Relaxed surfaces of Nd3InC (Pm-3m)

Miller indices refer to the conventional cell with roughly a = 5.1 Å. A slab's termination, or an adsorbate's site, needn't be the most stable one. Unless it was free, the lattice is the bulk crystal's, which may come from another functional.

A (100) slab (3 C, 3 In and 9 Nd atoms), relaxed in r2SCAN with the first 5 atoms held:
15
Lattice="5.1335 0 0 0 5.1335 0 0 0 28.3538" pbc="T T F"
Nd 2.567 0 12.894
Nd 0 2.567 12.894
C 2.567 2.567 12.894
In 0 0 15.46
Nd 2.567 2.567 15.46
Nd 2.567 0 7.708
Nd 0 2.567 7.708
C 2.567 2.567 7.861
In 0 0 10.241
Nd 2.567 2.567 10.284
Nd 2.567 0 18.005
Nd 0 2.567 18.005
C 2.567 2.567 18.164
In 0 0 20.16
Nd 2.567 2.567 20.512

A (111) slab (10 C, 10 In and 30 Nd atoms), relaxed in r2SCAN:
50
Lattice="7.2599 0 0 0 12.5745 0 0 0 30.3391" pbc="T T F"
Nd 0 10.004 8.793
In 3.63 10.128 9.132
Nd 3.63 3.809 9.246
In 0 3.982 9.438
Nd 1.833 7.045 9.406
Nd 5.427 7.045 9.406
Nd 1.756 0.523 9.611
Nd 5.504 0.523 9.611
C 0 8.136 10.446
C 0 11.488 10.542
C 3.63 1.92 10.594
Nd 1.755 9.701 11.921
Nd 5.505 9.701 11.921
Nd 1.793 3.179 12.209
Nd 5.467 3.179 12.209
In 3.63 6.252 12.167
Nd 0 6.374 12.358
In 0 0.155 12.481
Nd 3.63 0.191 12.556
C 3.63 10.46 13.578
C 0 4.191 13.672
Nd 0 2.096 15.17
In 3.63 2.096 15.17
Nd 1.809 5.296 15.171
Nd 5.451 5.296 15.171
In 0 8.383 15.17
Nd 3.63 8.383 15.17
Nd 1.809 11.47 15.168
Nd 5.451 11.47 15.168
C 0 0.001 16.667
C 3.63 6.306 16.761
Nd 3.63 4.001 17.783
In 0 4.036 17.858
Nd 0 10.392 17.981
Nd 1.793 1.012 18.13
Nd 5.467 1.012 18.13
In 3.63 10.514 18.172
Nd 1.755 7.065 18.418
Nd 5.505 7.065 18.418
C 3.63 2.272 19.745
C 0 5.278 19.797
C 0 8.63 19.893
Nd 1.756 3.669 20.728
Nd 5.504 3.669 20.728
In 0 0.209 20.901
Nd 1.833 9.721 20.933
Nd 5.427 9.721 20.933
Nd 3.63 0.382 21.093
In 3.63 6.638 21.207
Nd 0 6.762 21.546

A (110) slab (4 C, 4 In and 12 Nd atoms), relaxed in r2SCAN with the first 8 atoms held:
20
Lattice="5.1335 0 0 0 7.2599 0 0 0 30.0397" pbc="T T F"
In 0 0 13.205
Nd 0 3.63 13.205
C 2.567 3.63 13.205
Nd 2.567 1.815 15.02
Nd 2.567 5.445 15.02
Nd 0 0 16.835
C 2.567 0 16.835
In 0 3.63 16.835
Nd 2.567 5.069 8.209
Nd 0 0.118 9.525
C 2.567 6.995 9.493
In 0 3.882 9.855
Nd 2.567 2.037 11.211
Nd 2.567 5.685 11.603
Nd 2.567 2.055 18.437
Nd 2.567 5.667 18.829
In 0 0.252 20.184
C 2.567 3.365 20.547
Nd 0 3.748 20.515
Nd 2.567 1.439 21.831

A (210) slab (12 C, 12 In and 36 Nd atoms), relaxed in r2SCAN:
60
Lattice="10.267 0 0 0 11.4789 0 0 0 29.2946" pbc="T T F"
Nd 2.553 5.865 8.156
In 10.237 0.038 8.341
Nd 10.093 3.468 8.742
Nd 5.291 3.751 8.861
C 2.61 3.749 8.976
Nd 7.869 8.973 9.044
Nd 2.42 9.237 9.007
C 7.691 3.386 9.155
Nd 2.594 1.269 9.884
Nd 7.604 1.184 10.061
In 0.134 6.907 10.234
In 5.016 6.929 10.202
C 7.677 10.159 11.043
C 2.58 10.342 11.047
Nd 7.793 4.808 11.079
Nd 2.509 4.472 11.336
Nd 5.128 10.252 11.258
Nd 10.261 10.338 11.318
In 5.147 2.303 12.298
In 10.255 2.294 12.301
Nd 2.57 8.045 12.436
Nd 7.706 8.058 12.505
Nd 2.57 0.122 13.413
Nd 7.697 0.013 13.466
Nd 5.143 5.714 13.481
Nd 0.006 5.718 13.562
C 2.565 5.796 13.585
C 7.698 5.752 13.599
Nd 7.718 3.394 14.478
In 5.134 9.19 14.607
In 0 9.176 14.688
Nd 2.584 3.493 14.817
C 2.565 1.136 15.695
C 7.699 1.091 15.709
Nd 5.14 1.169 15.733
Nd 0.009 1.174 15.813
Nd 2.563 6.874 15.828
Nd 7.703 6.765 15.882
Nd 2.573 10.308 16.79
Nd 7.703 10.322 16.859
In 0.013 4.584 16.997
In 5.121 4.594 16.994
Nd 7.642 2.416 17.958
Nd 5.127 8.028 17.977
Nd 10.262 8.114 18.037
Nd 2.66 2.079 18.216
C 7.714 8.024 18.248
C 2.543 8.207 18.252
In 10.15 11.437 19.093
In 5.268 11.459 19.06
Nd 2.47 5.704 19.233
Nd 7.727 5.618 19.41
C 2.557 3.501 20.14
C 7.744 3.139 20.318
Nd 7.554 9.129 20.288
Nd 2.735 9.394 20.25
Nd 0.157 3.136 20.434
Nd 4.96 3.419 20.553
In 5.104 6.849 20.954
Nd 7.686 1.023 21.139
